Relaxed structures: Pd2Si on CdSe(000-1)

The contact is strained to fit the semiconductor's face, in one or more orientations, and the learned potential PET-MAD chose the terminations. DFT then relaxed each cell, with the semiconductor's middle held.

A periodic cell with two interfaces (Cd56Pd68Se56Si33), relaxed in r2SCAN:
213
Lattice="8.6923 7.5277 0 -10.8653 3.7639 0 -4.831 0.3167 40.8492" pbc="T T T"
Cd -2.173 1.255 1.332
Cd -8.692 5.019 1.332
Cd -4.346 5.019 1.332
Cd 0 5.019 1.332
Cd 4.346 5.019 1.332
Cd -2.173 8.782 1.332
Cd 2.173 8.782 1.332
Se -10.865 3.764 2.212
Se -6.519 3.764 2.212
Se -2.173 3.764 2.212
Se 2.173 3.764 2.212
Se -4.346 7.528 2.212
Se 0 7.528 2.212
Se 4.346 7.528 2.212
Cd -10.865 3.764 4.877
Cd -6.519 3.764 4.877
Cd -2.173 3.764 4.877
Cd 2.173 3.764 4.877
Cd -4.346 7.528 4.877
Cd 0 7.528 4.877
Cd 4.346 7.528 4.877
Se -2.173 1.255 5.757
Se -8.692 5.019 5.757
Se -4.346 5.019 5.757
Se 0 5.019 5.757
Se 4.346 5.019 5.757
Se -2.173 8.782 5.757
Se 2.173 8.782 5.757
Cd -2.166 1.332 8.409
Cd -8.692 5.017 8.393
Cd 4.41 4.967 8.41
Cd -4.285 5.05 8.426
Cd -0.056 5.051 8.425
Cd -2.179 8.713 8.424
Cd 2.1 8.749 8.409
Se -10.869 3.742 9.149
Se 4.345 7.524 9.089
Se -6.5 3.771 9.15
Se 2.157 3.773 9.156
Se -2.172 3.777 9.412
Se -4.333 7.518 9.42
Se -0.016 7.52 9.409
Cd 4.345 7.52 11.698
Cd -10.924 3.739 11.767
Cd -6.472 3.728 11.77
Cd 2.176 3.817 11.777
Cd -2.215 3.699 12.14
Cd 0.065 7.524 12.136
Cd -4.376 7.586 12.151
Se -8.696 5.012 12.618
Se -2.193 1.103 12.731
Se 4.225 5.1 12.73
Se 2.305 8.838 12.722
Se 0.043 4.938 12.893
Se -4.444 5.013 12.901
Se -2.122 8.872 12.909
Pd 0.735 3.339 15.05
Si -8.692 5.004 15.051
Pd -6.172 5.207 15.073
Pd -1.098 10.244 15.058
Pd -1.975 0.198 15.185
Pd -5.707 1.933 15.169
Pd -3.206 4.138 15.154
Pd 3.34 5.369 15.177
Pd 0.189 6.413 15.17
Pd -3.491 8.219 15.161
Si -1.435 2.496 15.631
Si -2.164 6.256 15.597
Si -5.803 7.514 15.644
Si 4.352 7.522 15.61
Si 0.723 8.767 15.614
Pd -7.661 3.414 16.669
Si -5.101 3.768 16.685
Pd -10.56 4.906 16.676
Si 1.441 4.957 16.698
Pd -7.86 6.695 16.671
Si -2.865 10.046 16.692
Pd -3.436 1.887 16.884
Pd -1.113 4.521 16.947
Pd -4.192 6.202 16.928
Pd 2.267 7.362 16.886
Pd -1.21 8.042 16.93
Pd -5.339 9.55 16.89
Pd -5.753 2.126 18.446
Pd -12.669 3.911 18.436
Pd 3.201 5.229 18.441
Pd -9.838 2.841 18.454
Pd 0.881 3.318 18.507
Si -8.691 5.011 18.547
Pd -6.263 5.093 18.45
Si 4.353 7.521 18.495
Pd -3.397 4.101 18.591
Pd 0.321 6.313 18.567
Si -5.767 7.522 18.611
Pd -3.448 8.397 18.588
Si 0.725 8.747 18.621
Si -1.465 2.527 18.661
Si -2.18 6.279 18.716
Pd -3.468 1.708 20.145
Pd 2.47 7.42 20.139
Pd -5.504 9.689 20.149
Pd -7.666 3.28 20.215
Si -5.188 3.745 20.181
Pd -1.093 4.518 20.182
Pd -10.683 4.922 20.183
Si 1.535 4.981 20.185
Pd -4.339 6.233 20.199
Pd -7.674 6.787 20.233
Pd -1.118 8.145 20.205
Si -2.875 10.113 20.18
Pd -3.361 4.083 21.739
Si -1.468 2.5 21.782
Pd 0.824 3.316 21.834
Si -2.153 6.295 21.761
Pd 0.344 6.351 21.823
Pd -3.49 8.386 21.776
Pd -5.665 2.097 21.895
Pd -12.729 3.872 21.895
Si -8.699 4.974 21.912
Pd 3.197 5.321 21.924
Si -5.79 7.488 21.91
Si 4.342 7.532 21.925
Si 0.718 8.795 21.942
Pd -9.874 2.844 21.951
Pd -6.23 5.05 21.983
Pd -3.298 1.896 23.495
Pd -1.186 4.554 23.471
Si 1.406 4.96 23.532
Pd -4.064 6.186 23.475
Pd -7.88 6.689 23.55
Pd -1.258 7.991 23.477
Pd -5.398 9.52 23.48
Si -4.925 3.746 23.614
Pd -10.722 4.948 23.63
Pd 2.26 7.516 23.565
Si -2.965 9.97 23.623
Pd -7.619 3.154 23.676
Si -5.872 7.464 24.899
Si -1.425 2.507 25.013
Si 4.261 7.488 24.988
Pd -6.105 5.137 25.104
Si -2.076 6.318 25.098
Pd 0.324 6.295 25.115
Pd -7.608 9.062 25.105
Pd -9.926 2.735 25.177
Pd 0.753 3.46 25.24
Pd -12.957 3.852 25.228
Si -8.78 5.015 25.223
Pd -3.586 8.251 25.24
Pd -5.462 2.142 25.285
Pd -3.22 4.153 25.371
Si 0.791 8.826 25.379
Pd -7.658 3.441 26.647
Pd -10.887 4.966 26.596
Pd 2.356 7.436 26.625
Pd -7.742 6.68 26.658
Pd -1.102 7.936 26.681
Cd -2.885 1.781 27.441
Cd -4.774 5.534 27.476
Cd -3.027 9.725 27.502
Cd -0.331 5.251 27.601
Cd -6.909 9.139 27.828
Se -2.665 4.193 28.604
Cd -9.043 5.138 28.624
Cd 1.338 8.992 28.658
Se -9.099 7.833 28.849
Se -4.754 7.939 28.761
Se 3.878 7.915 28.802
Se -6.702 4.005 29.089
Se -11.555 4.345 29.073
Se -0.782 7.613 29.184
Cd -2.686 4.09 31.277
Cd -4.846 7.838 31.392
Cd 3.901 7.812 31.502
Cd -9.158 7.903 31.531
Cd -11.378 4.109 31.734
Cd -6.945 4.068 31.772
Cd -0.552 7.796 31.812
Se -6.99 1.512 32.449
Se -2.711 1.65 32.418
Se -0.527 5.232 32.435
Se -9.153 5.367 32.437
Se -4.754 5.373 32.419
Se -6.973 9.094 32.419
Se -2.736 9.112 32.467
Cd -7.004 1.571 35.093
Cd -2.658 1.571 35.093
Cd -9.177 5.335 35.093
Cd -4.831 5.335 35.093
Cd -0.485 5.335 35.093
Cd -7.004 9.099 35.093
Cd -2.658 9.099 35.093
Se -11.35 4.081 35.972
Se -7.004 4.081 35.972
Se -2.658 4.081 35.972
Se -9.177 7.844 35.972
Se -4.831 7.844 35.972
Se -0.485 7.844 35.972
Se 3.861 7.844 35.972
Cd -11.35 4.081 38.637
Cd -7.004 4.081 38.637
Cd -2.658 4.081 38.637
Cd -9.177 7.844 38.637
Cd -4.831 7.844 38.637
Cd -0.485 7.844 38.637
Cd 3.861 7.844 38.637
Se -7.004 1.571 39.517
Se -13.523 5.335 39.517
Se -9.177 5.335 39.517
Se -4.831 5.335 39.517
Se -0.485 5.335 39.517
Se -7.004 9.099 39.517
Se -2.658 9.099 39.517
